Relaxed structures: AgAlO2

In AgAlO2, one Ag atom in 7 was replaced by V or Ga. All runs used one cell of 28 atoms, in which the atoms and the lattice relaxed.

AgAlO2 (R-3m), relaxed in vdW-DF3-opt1 (Quantum ESPRESSO):
{"group": "R-3m", "cell": {"a": 2.888, "c": 18.385}, "sites": [["Ag", "3a", 0, 0, 0], ["Al", "3b", 0, 0, 0.5], ["O", "6c", 0, 0, 0.1145]]}

V substituting for Ag in AgAlO2 (R-3m), 1 in 7, spin-polarized, relaxed in r2SCAN (VASP):
{"group": "R-3", "cell": {"a": 7.617, "c": 18.358}, "sites": [["Ag", "18f", 0.0487, 0.8095, 0.6672], ["Al", "3b", 0, 0, 0.5], ["Al", "18f", 0.0475, 0.8088, 0.1659], ["O", "6c", 0, 0, 0.1097], ["O", "18f", 0.0464, 0.8116, 0.7827], ["O", "18f", 0.0475, 0.8099, 0.5519], ["V", "3a", 0, 0, 0]]}

V substituting for Ag in AgAlO2 (R-3m), 1 in 7, spin-polarized, relaxed in PBEsol (VASP):
{"group": "R-3", "cell": {"a": 7.624, "c": 18.265}, "sites": [["Ag", "18f", 0.0494, 0.2399, 0.6675], ["Al", "3b", 0, 0, 0.5], ["Al", "18f", 0.0474, 0.2395, 0.1657], ["O", "6c", 0, 0, 0.1075], ["O", "18f", 0.0458, 0.2336, 0.7828], ["O", "18f", 0.0476, 0.2374, 0.5524], ["V", "3a", 0, 0, 0]]}

Ga substituting for Ag in AgAlO2 (R-3m), 1 in 7, relaxed in r2SCAN (VASP):
{"group": "R-3", "cell": {"a": 7.596, "c": 18.483}, "sites": [["Ag", "18f", 0.0518, 0.2434, 0.6662], ["Al", "3b", 0, 0, 0.5], ["Al", "18f", 0.0478, 0.2369, 0.1674], ["Ga", "3a", 0, 0, 0], ["O", "6c", 0, 0, 0.1173], ["O", "18f", 0.0472, 0.2383, 0.5517], ["O", "18f", 0.0487, 0.2406, 0.7806]]}

Ga substituting for Ag in AgAlO2 (R-3m), 1 in 7, relaxed in PBEsol (VASP):
{"group": "R-3", "cell": {"a": 7.603, "c": 18.393}, "sites": [["Ag", "18f", 0.0515, 0.8082, 0.6661], ["Al", "3b", 0, 0, 0.5], ["Al", "18f", 0.0479, 0.811, 0.1676], ["Ga", "3a", 0, 0, 0], ["O", "6c", 0, 0, 0.1174], ["O", "18f", 0.0473, 0.8089, 0.5522], ["O", "18f", 0.0489, 0.8077, 0.7799]]}

Ga substituting for Ag in AgAlO2 (R-3m), 1 in 7, relaxed in vdW-DF3-opt1 (Quantum ESPRESSO):
{"group": "R-3", "cell": {"a": 7.62, "c": 18.499}, "sites": [["Ag", "18f", 0.0512, 0.8083, 0.6661], ["Al", "3b", 0, 0, 0.5], ["Al", "18f", 0.0479, 0.8111, 0.1676], ["Ga", "3a", 0, 0, 0], ["O", "6c", 0, 0, 0.1175], ["O", "18f", 0.0473, 0.8089, 0.552], ["O", "18f", 0.0489, 0.8078, 0.7801]]}

Ga substituting for Ag in AgAlO2 (R-3m), 1 in 7, relaxed in HSE06 (VASP):
{"group": "R-3", "cell": {"a": 7.623, "c": 18.44}, "sites": [["Ag", "18f", 0.0517, 0.2433, 0.6662], ["Al", "3b", 0, 0, 0.5], ["Al", "18f", 0.0478, 0.237, 0.1675], ["Ga", "3a", 0, 0, 0], ["O", "6c", 0, 0, 0.1176], ["O", "18f", 0.0472, 0.2383, 0.5518], ["O", "18f", 0.0487, 0.2409, 0.7804]]}
